Relaxed structures from a DFT study of CH3CN adsorbed on Ni(111)

They can include metastable forms and reference structures, such as a clean host or a free molecule. Learned potentials proposed many of the starting structures, and made any amorphous part.

A slab (C2H3NNi64, net moment 38.6 μB), relaxed in rev-vdW-DF2 with the first 32 atoms held:
70
Lattice="9.8909 0 0 -4.9455 8.5658 0 0 0 22.5" pbc="T T F"
Ni 0 0 6
Ni 2.473 0 6
Ni 4.946 0 6
Ni 7.418 0 6
Ni -1.236 2.141 6
Ni 1.236 2.141 6
Ni 3.709 2.141 6
Ni 6.182 2.141 6
Ni -2.473 4.283 6
Ni 0 4.283 6
Ni 2.473 4.283 6
Ni 4.946 4.283 6
Ni -3.709 6.424 6
Ni -1.236 6.424 6
Ni 1.236 6.424 6
Ni 3.709 6.424 6
Ni 0 1.428 8.019
Ni 2.473 1.428 8.019
Ni 4.946 1.428 8.019
Ni 7.418 1.428 8.019
Ni -1.236 3.569 8.019
Ni 1.236 3.569 8.019
Ni 3.709 3.569 8.019
Ni 6.182 3.569 8.019
Ni -2.473 5.71 8.019
Ni 0 5.71 8.019
Ni 2.473 5.71 8.019
Ni 4.946 5.71 8.019
Ni -3.709 7.852 8.019
Ni -1.236 7.852 8.019
Ni 1.236 7.852 8.019
Ni 3.709 7.852 8.019
Ni 1.233 0.708 10.023
Ni 3.707 0.708 10.019
Ni 6.186 0.712 10.026
Ni 8.663 0.715 10.028
Ni 0.014 2.869 10.043
Ni 2.482 2.855 10.033
Ni 4.952 2.852 10.025
Ni 7.431 2.857 10.031
Ni -1.214 4.994 10.044
Ni 1.248 4.998 10.025
Ni 3.713 4.992 10.041
Ni 6.193 4.995 10.028
Ni -2.476 7.132 10.022
Ni 0.006 7.138 10.032
Ni 2.475 7.135 10.039
Ni 4.921 7.118 10.069
Ni 0.004 0 12.029
Ni 4.935 0.027 12.017
Ni 7.429 0.054 12.012
Ni 1.244 2.091 12.017
Ni 3.737 2.11 12.018
Ni 6.204 2.146 12.028
Ni -1.212 2.158 12.03
Ni -2.439 4.284 12.032
Ni 5.006 4.253 12.013
Ni -3.701 6.417 12.029
Ni -1.271 6.446 12.016
Ni -2.473 8.559 12.024
Ni 2.51 4.176 12.068
Ni 0.048 4.303 12.128
Ni 3.734 6.431 12.144
Ni 1.169 6.5 12.064
N 2.447 5.689 13.278
C 1.324 5.045 13.513
H -0.144 4.181 14.854
C 0.793 4.748 14.891
H 1.545 4.165 15.447
H 0.619 5.699 15.419

A slab (C2H3NNi64, net moment 38.8 μB), relaxed in rev-vdW-DF2 with the first 32 atoms held:
70
Lattice="9.8909 0 0 -4.9455 8.5658 0 0 0 22.5" pbc="T T F"
Ni 0 0 6
Ni 2.473 0 6
Ni 4.946 0 6
Ni 7.418 0 6
Ni -1.236 2.141 6
Ni 1.236 2.141 6
Ni 3.709 2.141 6
Ni 6.182 2.141 6
Ni -2.473 4.283 6
Ni 0 4.283 6
Ni 2.473 4.283 6
Ni 4.946 4.283 6
Ni -3.709 6.424 6
Ni -1.236 6.424 6
Ni 1.236 6.424 6
Ni 3.709 6.424 6
Ni 0 1.428 8.019
Ni 2.473 1.428 8.019
Ni 4.946 1.428 8.019
Ni 7.418 1.428 8.019
Ni -1.236 3.569 8.019
Ni 1.236 3.569 8.019
Ni 3.709 3.569 8.019
Ni 6.182 3.569 8.019
Ni -2.473 5.71 8.019
Ni 0 5.71 8.019
Ni 2.473 5.71 8.019
Ni 4.946 5.71 8.019
Ni -3.709 7.852 8.019
Ni -1.236 7.852 8.019
Ni 1.236 7.852 8.019
Ni 3.709 7.852 8.019
Ni 1.244 0.707 10.027
Ni 3.715 0.707 10.029
Ni 6.185 0.707 10.027
Ni 8.66 0.736 10.043
Ni 0.008 2.852 10.037
Ni 2.48 2.853 10.025
Ni 4.95 2.854 10.025
Ni 7.422 2.853 10.036
Ni -1.232 4.987 10.026
Ni 1.24 4.989 10.035
Ni 3.714 5.004 10.022
Ni 6.187 4.991 10.035
Ni 2.475 7.145 10.023
Ni 4.951 7.145 10.022
Ni -2.455 7.123 10.053
Ni -0.009 7.122 10.053
Ni 0.001 0.021 12.026
Ni 7.43 0.021 12.025
Ni 1.285 2.111 12.017
Ni 3.717 2.128 12.03
Ni 6.15 2.112 12.017
Ni 2.515 4.277 12.019
Ni 4.917 4.282 12.018
Ni 1.291 6.447 12.014
Ni 3.715 6.439 12.022
Ni 6.14 6.451 12.013
Ni -2.462 8.555 12.027
Ni 0.005 8.555 12.027
Ni -1.228 2.179 12.124
Ni 0.117 4.263 12.078
Ni 7.319 4.265 12.075
Ni -1.229 6.411 12.148
N -1.226 4.934 13.304
C -1.237 3.635 13.518
H 8.656 1.914 14.838
C -1.252 3.01 14.889
H 7.73 3.333 15.421
H -0.369 3.356 15.45

A slab (C2H3NNi64, net moment 38.5 μB), relaxed in rev-vdW-DF2 with the first 32 atoms held:
70
Lattice="9.8909 0 0 -4.9455 8.5658 0 0 0 22.5" pbc="T T F"
Ni 0 0 6
Ni 2.473 0 6
Ni 4.946 0 6
Ni 7.418 0 6
Ni -1.236 2.141 6
Ni 1.236 2.141 6
Ni 3.709 2.141 6
Ni 6.182 2.141 6
Ni -2.473 4.283 6
Ni 0 4.283 6
Ni 2.473 4.283 6
Ni 4.946 4.283 6
Ni -3.709 6.424 6
Ni -1.236 6.424 6
Ni 1.236 6.424 6
Ni 3.709 6.424 6
Ni 0 1.428 8.019
Ni 2.473 1.428 8.019
Ni 4.946 1.428 8.019
Ni 7.418 1.428 8.019
Ni -1.236 3.569 8.019
Ni 1.236 3.569 8.019
Ni 3.709 3.569 8.019
Ni 6.182 3.569 8.019
Ni -2.473 5.71 8.019
Ni 0 5.71 8.019
Ni 2.473 5.71 8.019
Ni 4.946 5.71 8.019
Ni -3.709 7.852 8.019
Ni -1.236 7.852 8.019
Ni 1.236 7.852 8.019
Ni 3.709 7.852 8.019
Ni 1.239 0.713 10.032
Ni 3.707 0.727 10.043
Ni 6.18 0.715 10.03
Ni 8.659 0.711 10.026
Ni 0.006 2.851 10.039
Ni 2.472 2.856 10.026
Ni 4.933 2.851 10.043
Ni 7.417 2.854 10.028
Ni 1.243 4.993 10.039
Ni 3.711 4.995 10.033
Ni 6.194 4.99 10.023
Ni -2.461 7.131 10.023
Ni 0.001 7.139 10.028
Ni 2.478 7.136 10.026
Ni 4.956 7.132 10.02
Ni -1.203 4.977 10.068
Ni 4.937 0.017 12.03
Ni 7.411 0.004 12.03
Ni 6.163 2.14 12.03
Ni 8.608 2.114 12.012
Ni -2.468 4.277 12.028
Ni 4.994 4.301 12.015
Ni -3.697 6.417 12.025
Ni -1.229 6.423 12.028
Ni 1.237 6.477 12.012
Ni 3.731 6.45 12.018
Ni -2.465 8.514 12.016
Ni 4.934 8.534 12.017
Ni 1.214 2.035 12.064
Ni 3.675 2.161 12.128
Ni -0.011 4.289 12.142
Ni 2.554 4.355 12.066
N 1.279 3.544 13.277
C 2.398 2.896 13.517
H 3.878 2.05 14.854
C 2.924 2.588 14.894
H 2.186 1.973 15.432
H 3.066 3.533 15.442
